Relaxed crystal structures

Hg2CdZnTe4 (I-4), relaxed in r2SCAN+rVV10:
{"group": "I-4", "cell": {"a": 6.406, "c": 12.814}, "sites": [["Hg", "2a", 0, 0, 0], ["Hg", "2c", 0, 0.5, 0.25], ["Zn", "2b", 0, 0, 0.5], ["Cd", "2d", 0, 0.5, 0.75], ["Te", "8g", 0.2637, 0.2625, 0.1197]]}

In2GaAlTe4 (P3m1), relaxed in r2SCAN+rVV10:
{"group": "P3m1", "cell": {"a": 4.181, "c": 17.571}, "sites": [["Te", "1c", "2/3", "1/3", 0.096], ["In", "1b", "1/3", "2/3", 0.1782], ["Ga", "1b", "1/3", "2/3", 0.3265], ["Te", "1c", "2/3", "1/3", 0.3961], ["Te", "1b", "1/3", "2/3", 0.5974], ["Al", "1c", "2/3", "1/3", 0.6666], ["In", "1c", "2/3", "1/3", 0.8177], ["Te", "1b", "1/3", "2/3", 0.9006]]}

InGa2AlTe4 (P3m1), relaxed in r2SCAN+rVV10:
{"group": "P3m1", "cell": {"a": 4.124, "c": 17.328}, "sites": [["Te", "1c", "2/3", "1/3", 0.1008], ["Ga", "1b", "1/3", "2/3", 0.1718], ["Ga", "1b", "1/3", "2/3", 0.312], ["Te", "1c", "2/3", "1/3", 0.3835], ["Te", "1b", "1/3", "2/3", 0.5889], ["Al", "1c", "2/3", "1/3", 0.6605], ["In", "1c", "2/3", "1/3", 0.8137], ["Te", "1b", "1/3", "2/3", 0.8996]]}

La2HfTe4Se (Pnma), relaxed in r2SCAN+rVV10:
{"group": "Pnma", "cell": {"a": 12.619, "b": 9.083, "c": 8.132}, "sites": [["La", "8d", 0.159, 0.9985, 0.0681], ["Hf", "4c", 0.0105, 0.25, 0.5844], ["Te", "8d", 0.4343, 0.0424, 0.1852], ["Te", "4c", 0.1957, 0.25, 0.3668], ["Se", "4c", 0.5062, 0.25, 0.5673], ["Te", "4c", 0.2873, 0.25, 0.8503]]}

La2ZrTe4Se (Pnma), relaxed in r2SCAN+rVV10:
{"group": "Pnma", "cell": {"a": 12.61, "b": 9.111, "c": 8.151}, "sites": [["La", "8d", 0.1594, 0.998, 0.0668], ["Zr", "4c", 0.0116, 0.25, 0.5863], ["Te", "8d", 0.4329, 0.0433, 0.1849], ["Te", "4c", 0.1961, 0.25, 0.3632], ["Se", "4c", 0.505, 0.25, 0.5643], ["Te", "4c", 0.2861, 0.25, 0.8483]]}

Y2HfTe4S (Pnma), relaxed in r2SCAN+rVV10:
{"group": "Pnma", "cell": {"a": 12.521, "b": 8.775, "c": 7.826}, "sites": [["Y", "8d", 0.1468, 0.9924, 0.066], ["Hf", "4c", 0.008, 0.25, 0.5895], ["Te", "8d", 0.44, 0.0454, 0.1944], ["Te", "4c", 0.1988, 0.25, 0.3656], ["S", "4c", 0.5018, 0.25, 0.5706], ["Te", "4c", 0.2824, 0.25, 0.8524]]}

TlSc2InTe4 (R-3m), relaxed in r2SCAN+rVV10:
{"group": "R-3m", "cell": {"a": 4.213, "c": 47.847}, "sites": [["Tl", "3a", 0, 0, 0], ["In", "3b", 0, 0, 0.5], ["Sc", "6c", 0, 0, 0.2491], ["Te", "6c", 0, 0, 0.3831], ["Te", "6c", 0, 0, 0.1191]]}

La2HfTe4S (Pbam), relaxed in r2SCAN+rVV10:
{"group": "Pbam", "cell": {"a": 12.433, "b": 8.951, "c": 4.222}, "sites": [["Hf", "2a", 0, 0, 0], ["S", "2c", 0, 0.5, 0], ["La", "4h", 0.1557, 0.562, 0.5], ["Te", "4h", 0.0763, 0.1892, 0.5], ["Te", "4g", 0.2023, 0.8471, 0]]}

RhIrTa2Te4 (P-1), relaxed in r2SCAN+rVV10:
{"group": "P-1", "cell": {"a": 7.996, "b": 6.345, "c": 8.392, "alpha": 90.07, "beta": 114.36, "gamma": 90.14}, "sites": [["Ta", "2i", 0.3198, -0.0284, 0.0265], ["Ta", "2i", 0.8223, 0.5278, 0.0246], ["Ir", "2i", 0.0586, 0.1537, 0.1115], ["Rh", "2i", 0.5601, 0.3455, 0.1114], ["Te", "2i", 0.4096, 0.2313, 0.3209], ["Te", "2i", 0.9087, 0.2729, 0.3212], ["Te", "2i", 0.1588, 0.7406, 0.236], ["Te", "2i", 0.6565, 0.7595, 0.2283]]}

Tl2YScTe4 (R-3m), relaxed in r2SCAN+rVV10:
{"group": "R-3m", "cell": {"a": 4.321, "c": 48.392}, "sites": [["Sc", "3a", 0, 0, 0], ["Y", "3b", 0, 0, 0.5], ["Tl", "6c", 0, 0, 0.2517], ["Te", "6c", 0, 0, 0.3666], ["Te", "6c", 0, 0, 0.1297]]}

Hg2CdZnTe4 (R3m), relaxed in r2SCAN+rVV10:
{"group": "R3m", "cell": {"a": 4.531, "c": 44.548}, "sites": [["Hg", "3a", 0, 0, 0], ["Hg", "3a", 0, 0, 0.7524], ["Cd", "3a", 0, 0, 0.5047], ["Zn", "3a", 0, 0, 0.2516], ["Te", "3a", 0, 0, 0.063], ["Te", "3a", 0, 0, 0.8155], ["Te", "3a", 0, 0, 0.5681], ["Te", "3a", 0, 0, 0.3107]]}

La2TiTe4Se (Pnma), relaxed in r2SCAN+rVV10:
{"group": "Pnma", "cell": {"a": 12.517, "b": 8.931, "c": 8.074}, "sites": [["La", "8d", 0.1593, 0.9984, 0.0701], ["Ti", "4c", 0.009, 0.25, 0.5854], ["Te", "8d", 0.4367, 0.0405, 0.1801], ["Te", "4c", 0.1919, 0.25, 0.3717], ["Se", "4c", 0.508, 0.25, 0.5711], ["Te", "4c", 0.2916, 0.25, 0.8559]]}
